Relaxed structures from a DFT study of a vacancy of In in free-standing monolayer InSe

They can include metastable forms and reference structures, such as a clean host or a free molecule. Learned potentials proposed many of the starting structures, and made any amorphous part.

A slab (In71Se72, charge +1), relaxed in rev-vdW-DF2:
143
Lattice="24.2958 0 0 -12.1479 21.0408 0 0 0 21" pbc="T T F"
Se 12.093 16.165 7.336
Se 7.926 16.226 7.427
Se 5.882 19.845 7.499
Se 9.956 19.827 7.463
Se -8.005 16.3 7.604
Se 20.261 2.463 7.684
Se 5.997 12.753 7.722
Se 10.072 12.76 7.676
Se 14.184 12.8 7.708
Se 3.94 16.31 7.673
Se 16.155 2.357 7.755
Se 14.146 5.841 7.81
Se 18.216 5.869 7.799
Se -4.039 9.324 7.821
Se 8.046 9.265 7.822
Se 12.125 9.309 7.78
Se 16.198 9.329 7.78
Se -6.049 12.818 7.768
Se -2.031 12.82 7.811
Se 1.973 12.791 7.792
Se -0.066 16.348 7.796
Se -4.063 16.361 7.829
Se -10.522 19.807 7.751
Se 1.916 19.871 7.761
Se 12.085 2.338 7.85
Se -2.004 5.796 7.909
Se 10.074 5.809 7.882
Se 4 9.24 7.885
Se -0.008 9.271 7.89
Se -2.143 19.884 7.906
Se 8.018 2.32 7.984
Se 1.974 5.685 8.038
Se 6.001 5.733 7.999
Se -6.21 19.882 8.05
Se 3.93 2.259 8.211
Se -0.049 2.181 8.252
In 14.069 17.31 8.649
In 10.02 17.371 8.556
In 20.055 0.012 8.698
In 6.022 17.513 8.818
In 8.037 13.989 8.904
In 12.102 13.979 8.894
In 18.208 3.508 9.035
In 14.162 10.485 9.047
In 4.012 13.993 9.013
In 16.197 13.992 8.984
In 1.987 17.52 9.033
In -8.464 20.828 9.017
In 3.993 21.028 8.983
In 12.101 -0.001 9.127
In 14.153 3.506 9.093
In 12.132 6.999 9.116
In 16.186 7.005 9.094
In 20.244 6.995 9.131
In -2.03 10.49 9.132
In 2 10.484 9.149
In 6.032 10.467 9.104
In 10.088 10.471 9.052
In 18.22 10.487 9.083
In -4.049 13.991 9.086
In -0.015 14.004 9.092
In -6.117 17.438 9.111
In -2.044 17.515 9.14
In 10.105 3.5 9.199
In 8.059 6.975 9.185
In 11.683 20.806 9.21
In 8.048 0.009 9.276
In 22.149 3.515 9.309
In -0.03 6.971 9.259
In 3.98 6.951 9.262
In 6.047 3.452 9.36
In 1.938 3.471 9.553
In 10.234 17.588 11.326
In -10.019 17.404 11.43
Se -9.653 20.295 11.389
In 20.325 0.099 11.475
In 6.141 17.575 11.626
In 8.141 14.132 11.712
In 12.163 14.135 11.712
Se 10.817 20.232 11.695
In 16.307 -0.001 11.794
In 18.268 3.494 11.848
In -8.095 14.044 11.803
In 4.078 14.057 11.818
In 2.074 17.543 11.838
In 12.237 0.011 11.933
In 14.208 3.513 11.9
In -4.037 7.019 11.941
In 12.168 7.039 11.924
In 16.209 7.015 11.901
In -2.026 10.528 11.94
In 14.172 10.539 11.853
In 18.215 10.527 11.89
In 6.097 10.575 11.908
In 10.143 10.574 11.857
In -4.033 14.016 11.894
In 0.023 14.034 11.901
In -6.055 17.476 11.917
In -1.981 17.527 11.944
In 10.18 3.538 12.009
In 8.126 7.071 11.991
In 2.033 10.547 11.955
In 8.242 0.059 12.074
In -1.936 3.476 12.119
In -0.013 7.027 12.073
In 4.028 7.049 12.067
In 6.167 3.587 12.159
In 1.863 3.511 12.345
In 4.325 0.164 12.913
Se 8.281 16.56 12.855
Se 12.185 16.595 12.86
Se 6.297 19.878 12.937
Se 10.158 12.986 13.033
Se 4.177 16.426 13.039
Se 20.234 2.193 13.114
Se 16.244 2.307 13.127
Se 14.137 12.939 13.059
Se 6.159 12.976 13.091
Se -8.198 16.437 13.091
Se 2.154 19.872 13.137
Se 12.213 2.337 13.241
Se 14.189 5.849 13.2
Se 18.222 5.813 13.181
Se -4.075 9.381 13.213
Se 8.138 9.443 13.212
Se 12.152 9.406 13.172
Se 16.18 9.375 13.173
Se -6.109 12.899 13.152
Se -2.013 12.887 13.205
Se 2.078 12.92 13.182
Se -4.031 16.353 13.217
Se 0.071 16.378 13.186
Se -2.07 5.882 13.318
Se 10.159 5.887 13.264
Se 0 9.416 13.272
Se 4.088 9.441 13.259
Se -1.907 19.852 13.275
Se -0.067 2.227 13.398
Se 8.189 2.362 13.398
Se 6.115 5.943 13.36
Se 2.028 5.953 13.44
Se -5.822 19.725 13.466
Se 4.121 2.583 13.664

A slab (In71Se72, net moment 1 μB), relaxed in rev-vdW-DF2:
143
Lattice="24.2958 0 0 -12.1479 21.0408 0 0 0 21" pbc="T T F"
Se 20.222 2.35 7.732
Se 4.056 2.335 7.798
Se 8.095 2.327 7.825
Se 12.144 2.337 7.812
Se 16.193 2.335 7.823
Se -2.017 5.832 7.774
Se 2.007 5.833 7.814
Se 6.073 5.844 7.818
Se 10.12 5.842 7.819
Se 14.171 5.845 7.814
Se 18.22 5.847 7.822
Se -4.05 9.347 7.818
Se -0.002 9.346 7.816
Se 4.048 9.347 7.816
Se 8.098 9.351 7.814
Se 12.148 9.355 7.819
Se 16.195 9.354 7.812
Se -6.079 12.863 7.825
Se -2.024 12.858 7.813
Se 2.025 12.858 7.815
Se 6.077 12.862 7.818
Se 10.123 12.859 7.821
Se 14.179 12.866 7.827
Se -8.088 16.38 7.769
Se -4.054 16.367 7.829
Se 0 16.364 7.814
Se 4.053 16.368 7.819
Se 8.099 16.386 7.816
Se 12.152 16.359 7.799
Se -6.082 19.853 7.768
Se -2.031 19.872 7.825
Se 2.028 19.872 7.82
Se 6.089 19.869 7.777
Se -0.03 2.007 8.422
Se -10.389 20.023 8.391
Se 10.395 20.061 8.423
In 4.094 0.003 9.116
In 12.147 0.002 9.106
In 20.199 0.061 9.108
In 2.042 3.496 9.086
In 6.07 3.502 9.104
In 10.121 3.501 9.107
In 14.167 3.506 9.104
In 18.236 3.497 9.094
In 22.192 3.517 9.105
In -4.032 6.999 9.095
In -0.022 7.003 9.096
In 4.044 7.006 9.1
In 8.098 7.015 9.106
In 12.147 7.013 9.105
In 16.194 7.017 9.104
In -2.027 10.522 9.103
In 2.023 10.519 9.103
In 6.075 10.52 9.104
In 10.122 10.52 9.107
In 14.176 10.524 9.107
In 18.219 10.519 9.105
In -4.048 14.026 9.108
In -0.001 14.027 9.104
In 4.049 14.029 9.105
In 8.102 14.036 9.103
In 12.149 14.033 9.107
In -8.097 14.063 9.105
In -6.089 17.541 9.104
In -2.023 17.532 9.108
In 2.022 17.534 9.105
In 10.142 17.522 9.092
In 14.19 17.491 9.118
In 6.073 17.556 9.1
In -4.08 21.02 9.104
In 4.07 21.031 9.098
In -12.103 21.014 10.504
In 4.097 0.005 11.896
In 12.146 0.002 11.912
In 20.201 0.06 11.899
In 2.04 3.494 11.924
In 6.07 3.502 11.913
In 10.121 3.501 11.912
In 14.168 3.506 11.909
In 18.236 3.498 11.908
In 22.195 3.516 11.896
In -4.033 6.999 11.909
In -0.022 7.004 11.907
In 4.044 7.006 11.91
In 8.098 7.014 11.912
In 12.147 7.013 11.913
In 16.194 7.017 11.909
In -2.027 10.522 11.909
In 2.022 10.519 11.908
In 6.074 10.52 11.912
In 10.121 10.52 11.913
In 14.176 10.524 11.913
In 18.218 10.52 11.911
In -4.048 14.026 11.913
In -0.001 14.027 11.912
In 4.049 14.029 11.91
In 8.102 14.036 11.914
In 12.149 14.033 11.916
In -8.098 14.063 11.92
In -6.09 17.542 11.921
In -2.024 17.532 11.913
In 2.022 17.534 11.911
In 10.142 17.525 11.927
In 14.189 17.487 11.898
In 6.072 17.556 11.911
In -4.08 21.021 11.919
In 4.07 21.032 11.912
Se -0.031 2.007 12.589
Se -10.39 20.024 12.613
Se 10.395 20.062 12.592
Se 4.054 2.335 13.215
Se 8.094 2.328 13.195
Se 12.146 2.338 13.205
Se 16.196 2.336 13.186
Se -2.016 5.83 13.228
Se 2.005 5.834 13.192
Se 6.071 5.845 13.197
Se 10.12 5.842 13.2
Se 14.173 5.844 13.2
Se 18.223 5.845 13.185
Se -4.048 9.344 13.192
Se -0.002 9.344 13.193
Se 4.046 9.346 13.196
Se 8.097 9.351 13.203
Se 12.148 9.354 13.2
Se 16.196 9.352 13.204
Se -6.078 12.861 13.196
Se -2.024 12.856 13.203
Se 2.025 12.856 13.199
Se 6.076 12.862 13.198
Se 10.121 12.859 13.2
Se 14.178 12.865 13.197
Se -4.054 16.367 13.194
Se 0.001 16.363 13.204
Se 4.054 16.369 13.195
Se 8.098 16.387 13.198
Se 12.152 16.361 13.222
Se -2.03 19.873 13.196
Se 2.03 19.873 13.194
Se 6.09 19.871 13.231
Se 20.223 2.351 13.268
Se -8.09 16.382 13.255
Se -6.086 19.855 13.253

A slab (In71Se72, charge -1), relaxed in rev-vdW-DF2:
143
Lattice="24.2958 0 0 -12.1479 21.0408 0 0 0 21" pbc="T T F"
Se 4.05 2.337 7.73
Se 20.247 2.339 7.73
Se 12.15 16.366 7.73
Se 8.089 2.331 7.825
Se 12.149 2.338 7.807
Se 16.207 2.331 7.825
Se -2.006 5.833 7.763
Se 2.007 5.832 7.763
Se 6.064 5.839 7.825
Se 10.12 5.843 7.811
Se 14.177 5.843 7.811
Se 18.233 5.84 7.825
Se -4.047 9.344 7.817
Se 0.001 9.339 7.824
Se 4.048 9.344 7.816
Se 8.1 9.351 7.807
Se 12.149 9.356 7.811
Se 16.198 9.352 7.807
Se -6.079 12.863 7.817
Se -2.024 12.859 7.808
Se 2.025 12.859 7.808
Se 6.08 12.864 7.816
Se 10.124 12.87 7.825
Se 14.175 12.87 7.825
Se -8.099 16.388 7.765
Se -4.06 16.372 7.824
Se 0 16.365 7.808
Se 4.061 16.372 7.823
Se 8.102 16.388 7.762
Se -6.093 19.862 7.765
Se -2.031 19.875 7.817
Se 2.032 19.875 7.817
Se 6.094 19.863 7.762
Se 0 2.03 8.393
Se -10.39 20.027 8.397
Se 10.39 20.027 8.392
In 4.077 0.039 9.112
In 12.149 0.001 9.098
In 20.219 0.041 9.109
In 2.073 3.51 9.109
In 6.026 3.478 9.093
In 10.118 3.5 9.098
In 14.179 3.5 9.098
In 18.27 3.48 9.092
In 22.223 3.511 9.11
In -4.011 6.989 9.093
In 0.001 6.977 9.092
In 4.012 6.989 9.092
In 8.091 7.012 9.098
In 12.149 7.014 9.096
In 16.207 7.012 9.098
In -6.074 10.52 9.098
In -2.023 10.519 9.098
In 2.025 10.519 9.098
In 6.075 10.521 9.097
In 10.121 10.529 9.098
In 14.176 10.529 9.097
In -4.05 14.029 9.099
In 0.001 14.027 9.097
In 4.052 14.029 9.098
In -8.1 14.072 9.094
In 8.102 14.074 9.092
In 12.149 14.084 9.092
In -2.026 17.535 9.099
In 2.027 17.535 9.098
In 10.146 17.492 9.108
In 14.153 17.491 9.112
In -6.105 17.552 9.095
In 6.107 17.553 9.091
In -4.089 21.021 9.094
In 4.09 21.02 9.093
In 0.002 -0.001 10.496
In 4.076 0.039 11.894
In 12.148 0.001 11.903
In 20.221 0.04 11.892
In 2.072 3.51 11.891
In 6.026 3.479 11.907
In 10.118 3.501 11.901
In 14.179 3.5 11.902
In 18.271 3.479 11.907
In 22.225 3.51 11.892
In -4.011 6.989 11.907
In 0 6.977 11.907
In 4.012 6.989 11.906
In 8.09 7.012 11.902
In 12.148 7.014 11.903
In 16.206 7.012 11.902
In -6.074 10.521 11.904
In -2.024 10.519 11.903
In 2.025 10.519 11.903
In 6.075 10.521 11.902
In 10.121 10.53 11.902
In 14.176 10.529 11.901
In -4.051 14.029 11.904
In 0.001 14.027 11.905
In 4.051 14.029 11.903
In -8.101 14.074 11.908
In 8.102 14.073 11.906
In 12.148 14.084 11.907
In -2.026 17.535 11.903
In 2.027 17.535 11.903
In 10.145 17.493 11.891
In 14.152 17.492 11.894
In -6.106 17.553 11.91
In 6.106 17.553 11.907
In -4.09 21.02 11.908
In 4.09 21.021 11.907
Se 0 2.029 12.606
Se -10.39 20.027 12.611
Se 10.392 20.027 12.606
Se 8.089 2.332 13.174
Se 12.148 2.339 13.193
Se 16.207 2.332 13.175
Se -2.006 5.833 13.237
Se 2.007 5.833 13.236
Se 6.064 5.84 13.175
Se 10.12 5.843 13.188
Se 14.176 5.843 13.188
Se 18.233 5.84 13.175
Se -4.048 9.344 13.184
Se 0.001 9.339 13.177
Se 4.049 9.344 13.183
Se 8.1 9.352 13.192
Se 12.148 9.356 13.188
Se 16.197 9.351 13.193
Se -6.08 12.864 13.185
Se -2.024 12.859 13.194
Se 2.025 12.859 13.194
Se 6.081 12.864 13.184
Se 10.123 12.87 13.174
Se 14.173 12.87 13.174
Se -8.1 16.387 13.238
Se -4.06 16.372 13.178
Se 0 16.365 13.194
Se 4.061 16.372 13.177
Se 8.101 16.387 13.236
Se -6.093 19.863 13.238
Se -2.032 19.875 13.185
Se 2.032 19.875 13.184
Se 6.094 19.862 13.237
Se 4.049 2.339 13.27
Se 20.247 2.338 13.27
Se 12.148 16.365 13.27
